Relaxed structures from a DFT study of these cases:
- cleavage on the (111) plane of ZrC (Fm-3m)
- the (111) surface of ZrC (Fm-3m)

They can include metastable forms, forms that only their symmetry keeps from distorting, and reference structures, such as a clean host or a free molecule. Many lattices were held, and may come from another functional. Learned potentials proposed many of the starting structures, and made any amorphous part.

A slab (6 C and 6 Zr atoms), relaxed in r2SCAN with the first 4 atoms held:
12
Lattice="3.3319 0 0 1.666 2.8855 0 0 0 27.5" pbc="T T F"
C 1.666 0.962 11.691
Zr 0 0 13.051
C 3.332 1.924 14.412
Zr 1.666 0.962 15.772
C 3.332 1.924 6.479
Zr 1.666 0.962 7.613
C 0 0 8.995
Zr 3.332 1.924 10.346
C 0 0 17.146
Zr 3.332 1.924 18.439
C 1.666 0.962 19.949
Zr 0 0 21.068

A slab (6 C and 6 Zr atoms, net moment 1.4 μB), relaxed in r2SCAN with the first 4 atoms held:
12
Lattice="3.3319 0 0 1.666 2.8855 0 0 0 27.5" pbc="T T F"
C 1.666 0.961 11.691
Zr 1.666 2.885 13.051
C 3.332 1.923 14.412
Zr 1.666 0.961 15.772
Zr 2.619 1.511 7.035
C 4.158 2.4 8.092
C 0.016 0.009 8.989
Zr 3.331 1.923 10.407
C 0.001 0 17.157
Zr 3.335 1.925 18.437
C 1.668 0.962 19.93
Zr 0.004 0.002 21.083

A slab (6 C and 6 Zr atoms, net moment 0.5 μB), relaxed in r2SCAN with the first 4 atoms held:
12
Lattice="3.3319 0 0 1.666 2.8855 0 0 0 27.5" pbc="T T F"
C 1.666 0.961 11.691
Zr 1.666 2.885 13.051
C 3.332 1.923 14.412
Zr 1.666 0.961 15.772
Zr 2.611 1.507 7.043
C 4.149 2.394 8.109
C 0.019 0.01 8.987
Zr 3.331 1.922 10.409
C 1.666 2.885 17.157
Zr 3.333 1.924 18.436
C 1.668 0.962 19.93
Zr 0.003 0.001 21.083

A slab (24 C and 24 Zr atoms, net moment 1.9 μB), relaxed in r2SCAN with the first 16 atoms held:
48
Lattice="6.6639 0 0 3.3319 5.7711 0 0 0 27.5" pbc="T T F"
C 1.666 0.961 11.691
C 4.998 0.961 11.691
C 3.332 3.847 11.691
C 6.664 3.847 11.691
Zr 1.666 2.885 13.051
Zr 4.998 2.885 13.051
Zr 3.332 5.77 13.051
Zr 6.664 5.77 13.051
C 3.332 1.923 14.412
C 6.664 1.923 14.412
C 4.998 4.808 14.412
C 8.33 4.808 14.412
Zr 1.666 0.961 15.772
Zr 4.998 0.961 15.772
Zr 3.332 3.847 15.772
Zr 6.664 3.847 15.772
Zr 2.61 1.506 7.052
Zr 5.942 1.506 7.052
Zr 4.276 4.391 7.052
Zr 7.608 4.391 7.052
C 4.149 2.395 8.11
C 7.481 2.395 8.11
C 5.815 5.28 8.11
C 9.147 5.28 8.11
C 0.019 0.01 8.99
C 3.35 0.01 8.99
C 1.684 2.895 8.99
C 5.016 2.895 8.99
Zr 3.331 1.922 10.405
Zr 6.663 1.922 10.405
Zr 4.997 4.808 10.405
Zr 8.329 4.808 10.405
C 1.665 2.884 17.158
C 4.997 2.884 17.158
C 3.331 5.77 17.158
C 6.663 5.77 17.158
Zr 3.333 1.923 18.438
Zr 6.665 1.923 18.438
Zr 4.999 4.809 18.438
Zr 8.331 4.809 18.438
C 1.665 0.96 19.932
C 4.997 0.96 19.932
C 3.331 3.846 19.932
C 6.663 3.846 19.932
Zr 1.666 2.884 21.086
Zr 4.998 2.884 21.086
Zr 3.332 5.77 21.086
Zr 6.664 5.77 21.086

A slab (24 C and 24 Zr atoms), relaxed in r2SCAN with the first 12 atoms held:
48
Lattice="6.6639 0 0 3.3319 5.7711 0 0 0 28.8" pbc="T T F"
Zr 1.665 2.884 13.051
Zr 4.997 2.884 13.051
Zr 3.331 5.77 13.051
Zr 6.663 5.77 13.051
C 3.331 1.923 14.412
C 6.663 1.923 14.412
C 4.997 4.808 14.412
C 8.329 4.808 14.412
Zr 1.665 0.961 15.772
Zr 4.997 0.961 15.772
Zr 3.331 3.846 15.772
Zr 6.663 3.846 15.772
C 6.964 2.096 6.329
C 8.12 2.764 6.304
Zr 5.14 1.043 7.655
Zr 3.169 3.753 7.662
Zr 1.651 0.96 7.767
Zr 6.655 3.835 7.767
C 3.371 0.022 8.831
C 4.965 2.869 8.848
C 9.966 5.75 8.848
C 8.326 2.883 9.023
Zr 3.343 1.918 10.369
Zr 6.673 1.929 10.403
Zr 4.98 4.799 10.375
Zr 8.331 4.821 10.369
C 1.663 0.952 11.657
C 4.994 0.959 11.675
C 6.654 3.849 11.657
C 3.338 3.85 11.653
C 3.334 0 17.149
C 6.665 0.008 17.167
C 5.006 2.882 17.167
C 8.322 2.88 17.171
Zr 6.679 1.932 18.448
Zr 4.986 4.802 18.42
Zr 3.329 1.91 18.454
Zr 8.317 4.812 18.454
C 3.334 3.848 19.8
C 4.957 0.938 19.992
C 1.694 0.98 19.976
C 6.694 3.862 19.976
Zr 0.013 -0.001 21.056
Zr 5.004 2.896 21.056
Zr 1.827 2.978 21.161
Zr 6.52 5.687 21.168
C 3.539 3.967 22.52
C 4.696 4.634 22.494

A slab (24 C and 24 Zr atoms), relaxed in r2SCAN with the first 12 atoms held:
48
Lattice="6.6639 0 0 3.3319 5.7711 0 0 0 28.8" pbc="T T F"
C 3.332 1.924 13.051
C 6.664 1.924 13.051
C 4.998 4.809 13.051
C 8.33 4.809 13.051
Zr 1.666 0.962 14.412
Zr 4.998 0.962 14.412
Zr 3.332 3.847 14.412
Zr 6.664 3.847 14.412
C 0 0 15.772
C 3.332 0 15.772
C 1.666 2.886 15.772
C 4.998 2.886 15.772
Zr 1.745 1.005 6.47
Zr 4.921 1.005 6.469
Zr 3.333 3.756 6.469
C 3.333 5.77 7.471
C 3.334 0.097 7.578
C 1.752 2.835 7.578
C 4.913 2.834 7.578
Zr 6.665 1.948 9.026
Zr 5.02 4.795 9.027
Zr 8.309 4.795 9.027
Zr 3.333 1.922 9.104
C 1.653 0.953 10.323
C 5.012 0.953 10.324
C 6.665 3.847 10.277
C 3.333 3.862 10.323
Zr 5 2.885 11.736
Zr 8.329 2.886 11.737
Zr 3.332 5.77 11.711
Zr 6.664 5.768 11.735
Zr 3.341 1.932 17.086
Zr 6.651 1.911 17.07
Zr 4.991 4.811 17.073
Zr 8.345 4.816 17.085
C 1.656 0.979 18.532
C 5.021 0.967 18.526
C 6.664 3.836 18.494
C 3.311 3.838 18.58
Zr 8.237 2.847 19.706
Zr 6.666 5.767 19.685
Zr 5.032 2.953 19.774
Zr 0.066 0.005 19.879
C 5.182 4.785 21.113
C 6.729 2.05 21.28
C 4.792 0.29 21.719
C 5.71 1.237 21.665
Zr 6.777 4.272 22.221

A slab (24 C and 24 Zr atoms, net moment 2.7 μB), relaxed in r2SCAN with the first 12 atoms held:
48
Lattice="6.6639 0 0 3.3319 5.7711 0 0 0 28.8" pbc="T T F"
Zr 1.665 2.884 13.051
Zr 4.997 2.884 13.051
Zr 3.331 5.77 13.051
Zr 6.663 5.77 13.051
C 3.331 1.923 14.412
C 6.663 1.923 14.412
C 4.997 4.808 14.412
C 8.329 4.808 14.412
Zr 1.665 0.961 15.772
Zr 4.997 0.961 15.772
Zr 3.331 3.846 15.772
Zr 6.663 3.846 15.772
C 6.945 2.085 6.33
C 8.097 2.751 6.308
Zr 3.161 3.748 7.643
Zr 5.122 1.033 7.661
Zr 1.65 0.94 7.763
Zr 6.637 3.843 7.763
C 4.966 2.864 8.849
C 9.962 5.753 8.849
C 3.369 0.021 8.869
C 8.325 2.882 9.021
Zr 3.336 1.917 10.363
Zr 6.673 1.928 10.402
Zr 4.98 4.798 10.377
Zr 8.327 4.815 10.363
C 1.66 0.952 11.661
C 4.997 0.961 11.677
C 6.653 3.847 11.661
C 3.338 3.85 11.657
C 6.663 5.77 17.147
C 6.667 0.008 17.162
C 5.007 2.884 17.162
C 8.321 2.88 17.166
Zr 6.68 1.932 18.447
Zr 4.987 4.802 18.422
Zr 3.333 1.915 18.46
Zr 8.324 4.814 18.46
C 3.335 3.849 19.802
C 4.959 0.939 19.955
C 1.697 0.977 19.975
C 6.693 3.866 19.975
Zr 0.014 0.02 21.06
Zr 5.023 2.887 21.06
Zr 1.835 2.982 21.18
Zr 6.538 5.698 21.162
C 3.563 3.98 22.515
C 4.715 4.645 22.494
